Relaxed structures from a DFT study of a Si vacancy near the interface of pseudomorphic Si0.75Ge0.25 on Si(001)

They can include metastable forms and reference structures, such as a clean host or a free molecule. Learned potentials proposed many of the starting structures, and made any amorphous part.

A periodic cell (Ge30Si209, charge -2), relaxed in HSE06:
239
Lattice="12.174 0 0 0 12.174 0 0 0 32.9198" pbc="T T T"
Si 7.909 0.596 0.682
Si 11.559 1.852 0.689
Si 3.032 3.03 0.709
Si 6.673 4.286 0.685
Ge 10.338 5.471 0.712
Si 1.824 6.682 0.706
Si 5.463 7.925 0.704
Ge 9.114 9.132 0.71
Ge 0.624 10.305 0.688
Si 4.265 11.564 0.713
Ge 0.018 0.027 2.092
Si 3.664 1.217 2.084
Ge 7.313 2.444 2.085
Si 10.975 3.631 2.11
Si 2.409 4.851 2.064
Si 6.109 6.111 2.056
Si 9.754 7.31 2.123
Si 1.235 8.479 2.112
Si 4.861 9.742 2.091
Si 8.473 10.981 2.089
Ge 4.255 5.5 3.448
Si 7.916 6.712 3.443
Si 1.874 0.611 3.479
Si 5.476 1.799 3.472
Si 9.172 3.03 3.485
Si 0.611 4.274 3.471
Si 11.588 7.894 3.483
Si 3.048 9.139 3.475
Si 6.676 10.358 3.47
Ge 10.31 11.569 3.506
Si 7.309 8.522 4.8
Si 10.989 9.711 4.841
Si 2.487 10.98 4.842
Si 6.106 0.011 4.857
Si 9.734 1.248 4.91
Ge 1.228 2.437 4.891
Ge 4.885 3.632 4.895
Ge 8.549 4.883 4.866
Si 0.019 6.08 4.869
Si 3.628 7.327 4.857
Si 1.839 6.689 6.239
Ge 5.501 7.894 6.228
Ge 9.151 9.083 6.22
Ge 0.639 10.372 6.242
Si 4.286 11.621 6.227
Si 7.907 0.652 6.25
Si 11.55 1.828 6.293
Si 3.055 3.05 6.315
Si 6.728 4.261 6.287
Si 10.401 5.469 6.271
Si 2.453 4.888 7.643
Si 9.748 7.255 7.643
Si 1.233 8.503 7.607
Ge 4.915 9.796 7.638
Ge 8.569 10.983 7.639
Si 0.028 0.035 7.67
Si 3.698 1.229 7.659
Si 7.334 2.457 7.655
Si 10.978 3.656 7.663
Si 6.115 6.065 7.653
Si 1.868 0.634 9.018
Si 5.527 1.852 9.033
Si 9.152 3.056 9.042
Si 0.637 4.275 9.019
Si 4.293 5.454 9.005
Si 7.939 6.665 9.016
Ge 11.579 7.927 9.033
Ge 3.032 9.149 9.032
Si 6.754 10.362 9.048
Si 10.406 11.582 9.055
Si 9.758 1.223 10.395
Si 1.284 2.466 10.376
Si 4.903 3.663 10.406
Si 8.538 4.882 10.416
Si 0.053 6.08 10.41
Ge 3.697 7.27 10.438
Ge 7.378 8.52 10.442
Si 2.409 10.993 10.413
Ge 6.193 0.026 10.452
Si 10.991 9.776 10.455
Ge 11.616 1.807 11.756
Si 3.078 3.066 11.774
Si 6.722 4.278 11.786
Ge 10.369 5.581 11.824
Si 1.836 6.677 11.809
Si 5.539 7.882 11.828
Si 0.645 10.349 11.816
Ge 4.268 11.575 11.8
Si 8.049 0.603 11.888
Si 9.204 9.186 11.869
Si 7.349 2.462 13.147
Si 3.634 1.25 13.162
Ge 10.978 3.668 13.191
Si 2.475 4.87 13.168
Si 6.154 6.088 13.204
Si 1.262 8.505 13.151
Ge 4.944 9.716 13.235
Si 0.014 12.155 13.188
Si 9.84 7.436 13.293
Si 8.71 10.975 13.325
Si 1.849 0.553 14.507
Ge 5.494 1.827 14.537
Si 0.667 4.253 14.537
Si 4.293 5.497 14.545
Si 9.102 3.094 14.552
Si 7.977 6.76 14.572
Si 3.038 9.125 14.553
Si 6.814 10.364 14.596
Ge 11.671 8.198 14.765
Si 10.594 11.461 14.777
Ge 9.691 1.214 15.891
Ge 1.198 2.384 15.913
Si 4.866 3.679 15.925
Si 8.529 4.91 15.922
Ge 0.046 6.095 15.902
Si 3.691 7.319 15.919
Si 2.129 10.842 15.882
Si 6.006 12.118 15.935
Si 7.503 8.593 15.983
Si 11.898 10.131 16.657
Si 4.07 11.487 17.197
Si 7.834 0.567 17.296
Si 11.501 1.822 17.323
Si 3.048 3.034 17.285
Si 6.694 4.277 17.274
Si 10.346 5.496 17.295
Si 1.867 6.709 17.317
Si 5.559 7.949 17.25
Si 9.443 9.245 17.304
Si 1.001 8.612 18.412
Si 12.012 11.987 18.426
Si 3.588 1.158 18.596
Si 7.259 2.421 18.626
Si 10.919 3.663 18.648
Si 2.423 4.855 18.641
Si 6.066 6.099 18.628
Si 9.713 7.326 18.647
Si 4.784 9.726 18.597
Si 8.469 10.918 18.651
Si 1.688 0.505 19.846
Si 2.877 9.121 19.853
Si 5.416 1.796 19.967
Si 9.087 3.031 19.993
Si 0.581 4.249 19.992
Si 4.236 5.472 19.989
Si 7.885 6.692 19.988
Si 11.559 7.882 19.974
Si 6.613 10.333 19.97
Si 10.29 11.568 19.981
Si 1.156 2.357 21.271
Si 4.828 3.629 21.334
Si 8.478 4.859 21.348
Si 3.562 7.326 21.279
Si 7.246 8.516 21.337
Si 10.913 9.72 21.318
Si 2.368 10.931 21.279
Si 6.039 12.16 21.339
Si 9.698 1.206 21.353
Si 12.146 6.073 21.354
Si 7.867 0.594 22.703
Si 11.529 1.813 22.696
Si 2.98 3 22.658
Si 6.652 4.239 22.702
Si 10.312 5.463 22.703
Si 1.793 6.683 22.701
Si 5.401 7.909 22.666
Si 9.088 9.121 22.689
Si 0.563 10.333 22.68
Si 4.193 11.548 22.667
Si 3.606 1.198 24.044
Si 2.395 4.838 24.037
Si 6.029 6.081 24.039
Si 4.819 9.732 24.042
Si 7.266 2.418 24.067
Si 10.925 3.639 24.063
Si 9.697 7.295 24.055
Si 1.179 8.515 24.055
Si 8.485 10.943 24.061
Si 12.139 12.158 24.055
Si 1.788 0.599 25.42
Si 5.434 1.808 25.415
Si 9.098 3.027 25.424
Si 0.577 4.253 25.421
Si 4.219 5.453 25.409
Si 7.866 6.684 25.407
Si 11.528 7.905 25.419
Si 3.005 9.123 25.418
Si 6.651 10.334 25.411
Si 10.314 11.555 25.422
Si 9.712 1.207 26.792
Si 1.19 2.428 26.786
Si 4.839 3.637 26.78
Si 8.486 4.859 26.777
Si 12.144 6.081 26.785
Si 3.618 7.289 26.771
Si 7.271 8.51 26.776
Si 10.927 9.731 26.786
Si 2.406 10.95 26.784
Si 6.052 12.16 26.78
Si 7.88 0.597 28.146
Si 3.019 3.036 28.15
Si 6.665 4.246 28.146
Si 10.315 5.467 28.143
Si 1.8 6.691 28.146
Si 5.448 7.896 28.137
Si 9.099 9.123 28.145
Si 0.584 10.341 28.148
Si 11.541 1.822 28.154
Si 4.231 11.557 28.151
Si 3.634 1.214 29.517
Si 7.279 2.423 29.515
Si 10.935 3.65 29.519
Si 2.417 4.868 29.511
Si 6.058 6.075 29.507
Si 9.712 7.295 29.506
Si 1.202 8.519 29.512
Si 4.851 9.725 29.502
Si 8.499 10.951 29.513
Si 12.16 12.17 29.513
Si 1.812 0.604 30.883
Si 5.458 1.822 30.89
Si 9.107 3.033 30.878
Si 0.598 4.261 30.878
Si 4.239 5.475 30.886
Si 7.884 6.689 30.868
Si 11.546 7.902 30.863
Si 3.037 9.12 30.877
Si 6.672 10.341 30.873
Si 10.334 11.568 30.871
Si 1.211 2.436 32.246
Si 8.485 4.862 32.228
Si 0.011 6.096 32.237
Si 7.264 8.511 32.232
Si 10.944 9.732 32.21
Si 2.467 10.958 32.233
Si 6.077 12.166 32.249
Si 9.734 1.215 32.251
Si 4.847 3.651 32.256
Si 3.641 7.302 32.259

A periodic cell (Ge30Si209, charge -1, net moment 1 μB), relaxed in HSE06:
239
Lattice="12.174 0 0 0 12.174 0 0 0 32.9198" pbc="T T T"
Si 7.908 0.598 0.679
Si 11.556 1.855 0.685
Si 3.029 3.032 0.703
Si 6.672 4.288 0.681
Ge 10.336 5.475 0.708
Si 1.822 6.685 0.701
Si 5.462 7.927 0.699
Ge 9.113 9.135 0.707
Ge 0.622 10.308 0.684
Si 4.263 11.565 0.708
Si 6.1 6.111 2.047
Ge 0.004 0.026 2.084
Si 3.652 1.216 2.073
Ge 7.304 2.444 2.076
Si 10.962 3.632 2.1
Si 2.398 4.851 2.054
Si 9.746 7.31 2.117
Si 1.225 8.479 2.105
Si 4.85 9.739 2.082
Si 8.463 10.98 2.084
Ge 4.242 5.499 3.432
Si 7.904 6.711 3.432
Si 1.858 0.613 3.464
Si 5.462 1.796 3.456
Si 9.158 3.029 3.474
Si 0.595 4.277 3.456
Si 11.576 7.895 3.475
Si 3.034 9.138 3.463
Si 6.662 10.353 3.459
Ge 10.297 11.569 3.497
Si 6.081 0.005 4.838
Si 3.604 7.321 4.839
Si 7.288 8.515 4.787
Si 10.968 9.708 4.831
Si 2.461 10.978 4.822
Si 9.711 1.246 4.897
Ge 1.202 2.437 4.869
Ge 4.862 3.627 4.872
Ge 8.527 4.879 4.853
Si -0.001 6.078 4.857
Si 7.876 0.645 6.226
Si 1.818 6.683 6.226
Ge 5.473 7.882 6.207
Ge 9.126 9.079 6.206
Ge 0.616 10.37 6.226
Si 4.254 11.622 6.2
Si 11.526 1.826 6.273
Si 3.025 3.054 6.285
Si 6.699 4.251 6.263
Si 10.377 5.466 6.253
Si 12.171 0.032 7.649
Si 3.653 1.234 7.622
Si 7.294 2.443 7.627
Si 10.951 3.652 7.641
Si 2.425 4.879 7.628
Si 6.069 6.045 7.63
Si 9.711 7.246 7.625
Si 1.203 8.497 7.586
Ge 4.874 9.789 7.597
Ge 8.532 10.979 7.618
Si 1.836 0.636 8.993
Si 5.468 1.863 8.994
Si 9.117 3.04 8.999
Si 0.61 4.262 9.001
Si 4.255 5.44 9.004
Si 7.888 6.645 8.98
Ge 11.546 7.915 9.007
Ge 3.004 9.141 9.005
Si 6.698 10.361 9.004
Si 10.372 11.579 9.027
Ge 6.111 0.032 10.389
Si 9.726 1.223 10.364
Si 1.248 2.453 10.368
Si 4.859 3.647 10.413
Si 8.481 4.85 10.368
Si 0.02 6.066 10.382
Ge 3.649 7.266 10.424
Ge 7.293 8.504 10.377
Si 10.946 9.765 10.414
Si 2.381 10.99 10.373
Ge 10.319 5.523 11.747
Si 7.955 0.633 11.788
Ge 11.58 1.792 11.751
Si 3.03 3.048 11.787
Si 6.689 4.267 11.78
Si 1.788 6.673 11.798
Si 5.485 7.879 11.819
Si 9.118 9.154 11.768
Si 0.616 10.341 11.758
Ge 4.22 11.572 11.784
Si 7.318 2.447 13.139
Si 1.181 8.511 13.123
Si 8.55 10.977 13.14
Si 3.573 1.219 13.178
Ge 10.951 3.661 13.181
Si 2.439 4.875 13.163
Si 6.121 6.086 13.19
Si 9.763 7.378 13.152
Ge 4.868 9.71 13.232
Si 12.125 12.101 13.158
Si 1.751 0.548 14.527
Ge 5.457 1.815 14.533
Si 0.618 4.328 14.538
Si 4.269 5.496 14.534
Si 7.974 6.73 14.533
Si 10.408 11.282 14.544
Si 9.105 3.02 14.551
Ge 11.449 8.34 14.602
Si 2.955 9.105 14.556
Si 6.771 10.353 14.559
Ge 9.719 1.071 15.855
Ge 1.18 2.434 15.908
Si 4.865 3.684 15.919
Si 8.546 4.881 15.9
Ge 12.169 6.247 15.861
Si 3.718 7.336 15.912
Si 7.59 8.61 15.93
Si 2.137 10.85 15.928
Si 6.005 12.109 15.928
Si 5.625 7.972 17.232
Si 4.093 11.497 17.238
Si 7.847 0.562 17.288
Si 11.507 1.792 17.3
Si 3.05 3.048 17.282
Si 6.71 4.281 17.259
Si 10.364 5.502 17.275
Si 1.876 6.729 17.288
Si 9.585 9.295 17.292
Si 0.133 10.183 17.29
Si 3.625 1.191 18.613
Si 7.292 2.432 18.615
Si 10.939 3.654 18.628
Si 2.433 4.877 18.633
Si 6.108 6.116 18.613
Si 9.787 7.343 18.634
Si 1.169 8.526 18.642
Si 4.858 9.734 18.608
Si 8.553 10.947 18.649
Si 12.107 12.127 18.643
Si 1.797 0.581 19.972
Si 5.463 1.814 19.971
Si 9.113 3.05 19.991
Si 0.6 4.253 19.988
Si 4.269 5.491 19.975
Si 7.928 6.729 19.975
Si 11.58 7.872 20.049
Si 3.027 9.135 19.975
Si 6.69 10.34 19.974
Si 10.315 11.599 20.057
Si 6.089 0 21.338
Si 1.202 2.419 21.338
Si 4.863 3.651 21.332
Si 8.516 4.886 21.34
Si 3.635 7.305 21.341
Si 2.432 10.953 21.349
Si 9.718 1.249 21.391
Si 0.001 6.053 21.39
Si 7.29 8.527 21.352
Si 10.947 9.734 21.364
Si 7.893 0.615 22.727
Si 11.561 1.837 22.727
Si 3.034 3.04 22.694
Si 6.688 4.264 22.699
Si 10.333 5.467 22.727
Si 1.829 6.686 22.725
Si 5.462 7.913 22.707
Si 9.117 9.131 22.719
Si 0.604 10.346 22.715
Si 4.261 11.567 22.703
Si 12.167 0 24.076
Si 3.646 1.22 24.064
Si 7.288 2.443 24.077
Si 10.947 3.652 24.093
Si 2.433 4.858 24.076
Si 6.074 6.085 24.067
Si 9.726 7.302 24.077
Si 1.211 8.519 24.076
Si 4.861 9.741 24.069
Si 8.511 10.959 24.08
Si 1.821 0.613 25.431
Si 5.465 1.829 25.435
Si 9.117 3.038 25.442
Si 0.604 4.265 25.442
Si 4.255 5.472 25.435
Si 7.9 6.691 25.434
Si 11.555 7.912 25.436
Si 3.037 9.133 25.433
Si 6.684 10.346 25.436
Si 10.34 11.567 25.438
Si 6.075 0 26.794
Si 9.729 1.216 26.804
Si 1.211 2.437 26.799
Si 4.861 3.65 26.8
Si 8.508 4.866 26.799
Si 12.166 6.09 26.801
Si 3.644 7.304 26.789
Si 7.296 8.518 26.795
Si 10.949 9.739 26.797
Si 2.428 10.96 26.793
Si 7.899 0.606 28.159
Si 11.559 1.829 28.161
Si 3.036 3.046 28.161
Si 6.684 4.256 28.163
Si 10.336 5.474 28.157
Si 1.821 6.7 28.157
Si 5.469 7.908 28.151
Si 9.121 9.131 28.157
Si 0.603 10.35 28.154
Si 4.25 11.567 28.159
Si 12.171 0.001 29.517
Si 3.644 1.221 29.524
Si 7.291 2.429 29.524
Si 10.948 3.653 29.527
Si 2.428 4.875 29.518
Si 6.07 6.083 29.518
Si 9.725 7.3 29.514
Si 1.214 8.527 29.518
Si 4.864 9.735 29.51
Si 8.512 10.957 29.521
Si 1.82 0.609 30.884
Si 5.466 1.826 30.894
Si 9.117 3.038 30.883
Si 0.608 4.266 30.882
Si 4.247 5.48 30.89
Si 7.894 6.696 30.873
Si 11.556 7.908 30.866
Si 3.047 9.126 30.879
Si 6.682 10.348 30.878
Si 10.344 11.573 30.874
Si 1.212 2.438 32.245
Si 8.486 4.866 32.228
Si 0.012 6.099 32.236
Si 7.267 8.515 32.233
Si 10.946 9.735 32.21
Si 2.468 10.961 32.231
Si 6.079 12.17 32.25
Si 9.736 1.217 32.25
Si 4.848 3.654 32.255
Si 3.642 7.305 32.258

A periodic cell (Ge60Si419, charge +2), relaxed in HSE06:
479
Lattice="12.174 12.174 0 -12.174 12.174 0 0 0 32.9198" pbc="T T T"
Si -0.611 1.856 0.691
Ge -1.83 5.475 0.713
Si 1.83 6.684 0.707
Si -6.704 7.927 0.704
Si 5.468 7.927 0.704
Ge -3.053 9.136 0.712
Ge 9.12 9.135 0.712
Ge 0.63 10.307 0.689
Si -7.904 11.566 0.714
Si 4.269 11.565 0.713
Si -4.259 12.773 0.685
Si 7.913 12.773 0.684
Si -0.61 14.029 0.691
Si -9.137 15.206 0.71
Si 3.037 15.205 0.709
Si -5.495 16.462 0.687
Si 6.679 16.462 0.687
Ge -1.83 17.648 0.713
Si 1.83 18.857 0.707
Ge 0.63 22.482 0.689
Ge 0.013 0.026 2.085
Si -1.205 3.633 2.104
Si 2.405 4.851 2.059
Si -6.067 6.111 2.051
Si 6.106 6.111 2.051
Si -2.422 7.31 2.119
Si 1.232 8.478 2.108
Si -7.317 9.74 2.086
Si 4.856 9.739 2.085
Si -3.703 10.98 2.086
Si 8.469 10.98 2.086
Ge 0.013 12.2 2.086
Si -8.514 13.39 2.078
Si 3.659 13.389 2.078
Ge -4.863 14.618 2.08
Ge 7.31 14.618 2.08
Si -1.204 15.806 2.105
Si 2.405 17.023 2.058
Si -2.422 19.483 2.119
Si 1.232 20.652 2.107
Ge 4.249 5.498 3.437
Si -4.263 6.712 3.434
Ge 4.249 17.671 3.435
Si -4.263 18.885 3.435
Si -3.01 3.03 3.476
Si 0.602 4.278 3.46
Si -0.592 7.894 3.477
Si -9.134 9.137 3.464
Si 3.04 9.137 3.466
Si -5.504 10.355 3.461
Si 6.668 10.354 3.46
Ge -1.869 11.57 3.498
Ge 10.305 11.57 3.496
Si -10.308 12.786 3.466
Si 1.866 12.785 3.467
Si -6.704 13.972 3.46
Si 5.469 13.97 3.46
Si -3.01 15.203 3.477
Si 0.604 16.449 3.459
Si -0.592 20.067 3.475
Si 3.611 7.321 4.841
Si -4.879 8.518 4.786
Si 7.294 8.516 4.787
Si -1.2 9.71 4.828
Si -9.705 10.976 4.821
Si 2.469 10.975 4.824
Si -6.084 12.18 4.839
Si 6.088 12.178 4.838
Si 3.61 19.494 4.838
Si -1.2 21.883 4.825
Ge 1.21 2.437 4.869
Ge -3.641 4.88 4.853
Si 0.004 6.079 4.858
Si -2.454 13.42 4.897
Si 9.72 13.421 4.894
Ge 1.211 14.609 4.872
Ge -7.304 15.802 4.877
Ge 4.869 15.8 4.877
Ge -3.641 17.054 4.853
Si 0.005 18.251 4.855
Si 1.823 6.684 6.226
Ge -6.694 7.883 6.202
Ge 5.481 7.883 6.207
Ge -3.04 9.08 6.202
Ge 0.621 10.37 6.223
Si -7.912 11.62 6.198
Si 4.263 11.618 6.202
Si -4.288 12.82 6.227
Si 7.886 12.818 6.221
Si 1.822 18.855 6.223
Ge -3.039 21.253 6.2
Ge 0.621 22.545 6.22
Si -0.641 1.829 6.271
Si 3.03 3.053 6.286
Si -1.792 5.467 6.255
Si -0.641 14 6.274
Si 3.032 15.222 6.289
Si -5.465 16.428 6.267
Si 6.708 16.427 6.263
Si -1.79 17.638 6.252
Si 0 0.032 7.64
Si -1.215 3.653 7.64
Si 2.43 4.88 7.625
Si -2.456 7.25 7.623
Si 1.209 8.5 7.582
Ge -7.292 9.788 7.594
Ge 4.884 9.788 7.601
Ge -3.634 10.977 7.614
Ge 8.541 10.977 7.609
Si -0.001 12.204 7.646
Si -8.516 13.402 7.618
Si 3.659 13.398 7.625
Si -4.869 14.619 7.627
Si 7.304 14.615 7.62
Si -1.217 15.825 7.641
Si 2.427 17.052 7.624
Si -6.094 18.225 7.631
Si 6.079 18.226 7.625
Si -2.452 19.42 7.617
Si 1.208 20.672 7.577
Si 0.615 4.271 9.001
Si 4.261 5.443 8.995
Si -4.277 6.65 8.979
Ge -0.62 7.919 9.004
Ge 3.006 9.146 9.002
Si -5.466 10.355 9.002
Si 6.717 10.358 9.005
Si -1.798 11.576 9.027
Si 10.377 11.579 9.021
Si -10.34 12.81 8.985
Si 1.835 12.805 8.992
Si -6.699 14.033 8.983
Si 5.482 14.029 8.985
Si -3.046 15.21 9.006
Si 9.125 15.208 8.995
Si 0.613 16.439 9.001
Si 4.262 17.615 8.987
Si -4.266 18.822 8.979
Ge -0.619 20.089 9
Ge 3.005 21.317 8.995
Si 1.258 2.458 10.355
Si -3.69 4.844 10.354
Si 0.03 6.079 10.385
Ge 3.662 7.271 10.41
Ge -4.865 8.509 10.386
Ge 7.317 8.504 10.381
Si -1.222 9.764 10.415
Si -9.8 10.988 10.363
Si 2.375 10.988 10.376
Ge -6.053 12.205 10.376
Ge 6.125 12.198 10.387
Si -2.445 13.387 10.37
Si 9.731 13.389 10.365
Si 1.253 14.628 10.359
Si -7.307 15.817 10.39
Si 4.866 15.819 10.383
Si -3.686 17.026 10.366
Si 0.025 18.25 10.382
Ge 3.658 19.442 10.405
Si -1.22 21.939 10.405
Ge -0.584 1.809 11.736
Ge -1.855 5.515 11.731
Ge -0.584 13.968 11.745
Si 6.686 16.432 11.75
Si 3.038 3.056 11.769
Si 1.811 6.676 11.795
Si -6.689 7.868 11.807
Si 5.503 7.875 11.801
Si -3.039 9.162 11.784
Si 9.147 9.17 11.785
Si 0.607 10.343 11.773
Ge -7.962 11.582 11.758
Ge 4.222 11.581 11.766
Si -4.224 12.803 11.794
Si 7.966 12.807 11.801
Si 3.044 15.227 11.758
Si -5.486 16.434 11.76
Ge -1.844 17.694 11.752
Si 1.81 18.837 11.787
Si 0.608 22.519 11.761
Si -2.476 7.34 13.143
Si 1.243 8.526 13.127
Si 3.606 13.416 13.15
Si -4.853 14.629 13.128
Si 7.319 14.633 13.127
Si 2.446 17.035 13.149
Si 1.238 20.697 13.105
Si 0.009 24.312 13.145
Ge -1.217 3.666 13.174
Si 2.454 4.871 13.152
Ge -7.298 9.733 13.19
Ge 4.881 9.714 13.187
Si -3.647 10.972 13.156
Si 8.536 10.964 13.169
Si 0.007 12.133 13.166
Si -8.557 13.407 13.155
Ge -1.223 15.829 13.178
Si -6.074 18.24 13.162
Si 6.097 18.233 13.162
Si -2.479 19.535 13.159
Si -3.086 3.087 14.531
Si 0.649 4.269 14.518
Si 4.269 5.484 14.531
Si -4.267 6.702 14.528
Ge -0.618 7.949 14.511
Si -1.825 11.552 14.523
Si 10.382 11.578 14.538
Si -10.377 12.748 14.53
Si 1.825 12.744 14.52
Ge -6.702 14.008 14.533
Ge 5.473 14.006 14.526
Si -3.087 15.246 14.544
Si 0.648 16.42 14.518
Si 4.265 17.642 14.522
Si -4.261 18.881 14.54
Ge -0.582 20.136 14.542
Si 3.021 9.108 14.558
Si -5.445 10.354 14.562
Si 6.736 10.366 14.56
Si 2.988 21.254 14.566
Ge 1.238 2.433 15.917
Si -3.662 4.892 15.91
Ge 0.027 6.078 15.932
Si 3.672 7.301 15.908
Si -4.854 8.519 15.907
Si 7.335 8.536 15.9
Si -1.228 9.771 15.928
Si -9.71 10.949 15.87
Si 2.428 10.943 15.905
Si -6.107 12.148 15.916
Si 6.077 12.157 15.927
Ge -2.471 13.389 15.911
Ge 9.699 13.409 15.906
Ge 1.221 14.585 15.922
Si -7.299 15.862 15.925
Si 4.87 15.855 15.925
Si -3.665 17.061 15.912
Ge 0.008 18.229 15.928
Si 3.676 19.459 15.906
Si -1.208 21.969 15.942
Si -0.612 1.802 17.282
Si -1.84 5.451 17.29
Si 1.875 6.707 17.311
Si -6.681 7.913 17.267
Si 5.499 7.928 17.273
Si -3.039 9.121 17.281
Si 0.606 10.357 17.279
Si -7.946 11.546 17.305
Si 4.245 11.562 17.274
Si -4.311 12.76 17.316
Si 7.87 12.773 17.307
Si -0.628 13.995 17.319
Si -9.093 15.234 17.302
Si 3.068 15.237 17.296
Si -5.477 16.45 17.285
Si 6.697 16.449 17.278
Si -1.855 17.631 17.3
Si 1.859 18.886 17.274
Si -3.013 21.32 17.31
Si -6.081 6.093 18.643
Si 6.086 6.099 18.644
Si -2.428 7.292 18.647
Si 1.224 8.533 18.645
Si -7.289 9.727 18.64
Si 4.862 9.742 18.64
Si 12.157 12.166 18.649
Si -8.507 13.398 18.646
Si 3.654 13.395 18.647
Si -4.879 14.614 18.647
Si 7.291 14.617 18.645
Si -2.447 19.467 18.645
Si -1.22 3.634 18.668
Si 2.449 4.873 18.663
Si -3.657 10.939 18.654
Si 8.495 10.954 18.657
Si -0.004 12.169 18.657
Si -1.234 15.82 18.665
Si 2.438 17.051 18.675
Si 1.247 20.629 18.712
Si 0.613 4.257 20.004
Si 4.27 5.484 20.018
Si -4.257 6.695 20.007
Si -0.602 7.908 20.001
Si 3.043 9.136 20.011
Si -9.116 9.169 20.008
Si -5.475 10.341 20.018
Si 6.677 10.341 20.018
Si 10.341 11.525 19.995
Si -1.83 11.556 20.012
Si -10.334 12.747 19.979
Si 1.826 12.787 20.006
Si -6.69 14 20.02
Si 5.474 14.002 20.011
Si -3.056 15.209 20.019
Si 9.122 15.206 20.008
Si 0.6 16.439 20.008
Si 4.27 17.66 20.011
Si -4.271 18.873 20.016
Si -0.637 20.105 20.003
Si 1.202 2.421 21.351
Si -3.653 4.867 21.368
Si 0.001 6.085 21.368
Si 3.65 7.309 21.372
Si -4.869 8.515 21.374
Si 7.296 8.521 21.377
Si -1.218 9.731 21.368
Si -9.737 10.963 21.39
Si 2.436 10.962 21.37
Si -6.083 12.171 21.373
Si 6.084 12.175 21.37
Si -2.439 13.383 21.372
Si 9.749 13.388 21.36
Si 1.216 14.61 21.37
Si -7.303 15.827 21.372
Si 4.868 15.827 21.373
Si -3.66 17.042 21.369
Si 0.011 18.262 21.369
Si 3.642 19.472 21.369
Si -1.223 21.911 21.391
Si -0.608 1.816 22.726
Si -1.825 5.474 22.725
Si 1.825 6.694 22.729
Si -6.699 7.92 22.728
Si 5.472 7.912 22.737
Si -3.042 9.126 22.732
Si 9.118 9.126 22.741
Si 0.608 10.348 22.726
Si -7.904 11.57 22.739
Si 4.259 11.569 22.732
Si -4.259 12.777 22.736
Si 7.917 12.768 22.723
Si -0.612 14 22.728
Si -9.133 15.204 22.716
Si 3.039 15.223 22.729
Si -5.48 16.433 22.737
Si 6.697 16.433 22.728
Si -1.834 17.66 22.724
Si 1.822 18.879 22.735
Si 0.607 22.522 22.74
Si -0.002 0 24.098
Si -1.218 3.65 24.087
Si 2.427 4.861 24.08
Si 6.083 6.085 24.093
Si -2.435 7.299 24.089
Si 1.215 8.522 24.088
Si -7.305 9.739 24.094
Si 4.867 9.742 24.091
Si -3.651 10.952 24.095
Si 8.521 10.955 24.098
Si -0.001 12.174 24.088
Si -8.523 13.393 24.093
Si 3.65 13.395 24.089
Si -4.869 14.605 24.092
Si 7.311 14.604 24.082
Si -1.215 15.83 24.084
Si 2.432 17.044 24.092
Si 6.081 18.258 24.086
Si -2.438 19.476 24.095
Si 1.215 20.698 24.101
Si 0.607 4.258 25.448
Si 4.255 5.47 25.444
Si -4.263 6.694 25.446
Si -0.61 7.911 25.45
Si 3.04 9.131 25.448
Si 1.824 12.786 25.448
Si 5.481 13.997 25.443
Si -3.043 15.218 25.448
Si 9.131 15.212 25.447
Si 4.259 17.653 25.449
Si -9.13 9.133 25.454
Si -5.477 10.345 25.453
Si 6.691 10.346 25.454
Si -1.825 11.566 25.453
Si 10.346 11.565 25.457
Si -10.348 12.785 25.454
Si -6.695 14 25.451
Si 0.605 16.439 25.45
Si -4.264 18.865 25.453
Si -0.613 20.087 25.456
Si 1.216 2.437 26.813
Si -3.657 4.864 26.806
Si -0.003 6.085 26.809
Si 3.647 7.301 26.801
Si -4.868 8.518 26.809
Si 7.305 8.519 26.81
Si -1.217 9.738 26.81
Si -9.739 10.959 26.812
Si 2.434 10.959 26.807
Si -6.09 12.172 26.81
Si 6.084 12.173 26.81
Si -2.433 13.394 26.812
Si 9.738 13.392 26.817
Si 1.217 14.612 26.81
Si -7.306 15.824 26.809
Si 4.872 15.823 26.804
Si -3.655 17.039 26.812
Si -0.003 18.261 26.815
Si 3.651 19.478 26.809
Si -1.219 21.913 26.816
Si -0.608 1.829 28.175
Si 3.045 3.045 28.171
Si -1.831 5.473 28.167
Si 1.826 6.696 28.167
Si -6.695 7.909 28.165
Si 5.475 7.906 28.161
Si -3.044 9.131 28.17
Si 9.128 9.131 28.173
Si 0.61 10.349 28.167
Si -7.915 11.567 28.174
Si 4.257 11.566 28.171
Si -4.264 12.783 28.168
Si 7.908 12.782 28.171
Si -0.607 14.004 28.173
Si 3.046 15.219 28.167
Si -5.483 16.43 28.171
Si 6.692 16.43 28.169
Si -1.831 17.647 28.172
Si 1.827 18.872 28.17
Si 0.61 22.523 28.171
Si -1.22 3.654 29.538
Si 2.436 4.873 29.527
Si 6.077 6.083 29.527
Si -2.441 7.3 29.524
Si 1.221 8.524 29.527
Si -7.301 9.734 29.522
Si 4.871 9.733 29.519
Si -3.653 10.96 29.53
Si 8.519 10.96 29.532
Si -12.169 12.176 29.53
Si 0.005 12.175 29.527
Si -8.522 13.395 29.534
Si 3.651 13.395 29.532
Si -4.876 14.605 29.533
Si 7.297 14.605 29.533
Si -1.218 15.827 29.539
Si 2.438 17.046 29.527
Si 6.079 18.256 29.527
Si -2.441 19.474 29.527
Si 1.222 20.698 29.53
Si 0.615 4.265 30.89
Si 4.255 5.48 30.898
Si -4.272 6.696 30.881
Si -0.61 7.907 30.875
Si -9.119 9.125 30.889
Si 3.053 9.124 30.887
Si -5.483 10.35 30.887
Si 6.689 10.348 30.886
Si -1.823 11.574 30.884
Si 10.351 11.573 30.885
Si -10.346 12.784 30.894
Si 1.828 12.783 30.892
Si -6.7 14.001 30.902
Si 5.473 14.001 30.901
Si -3.05 15.212 30.892
Si 9.123 15.213 30.892
Si 0.617 16.438 30.89
Si 4.256 17.653 30.897
Si -4.273 18.87 30.882
Si -0.611 20.081 30.877
Si -3.68 4.866 32.236
Si 0.02 6.098 32.243
Si -4.9 8.515 32.239
Si 7.273 8.515 32.239
Si -1.221 9.735 32.217
Si -9.698 10.961 32.239
Si 2.475 10.96 32.237
Si -3.68 17.04 32.236
Si 0.02 18.271 32.243
Si -1.221 21.909 32.218
Si 1.22 2.438 32.253
Si 3.649 7.304 32.265
Si -6.088 12.171 32.257
Si 6.085 12.17 32.256
Si -2.431 13.392 32.257
Si 9.742 13.392 32.258
Si 1.22 14.611 32.253
Si -7.318 15.828 32.263
Si 4.856 15.827 32.262
Si 3.65 19.478 32.265
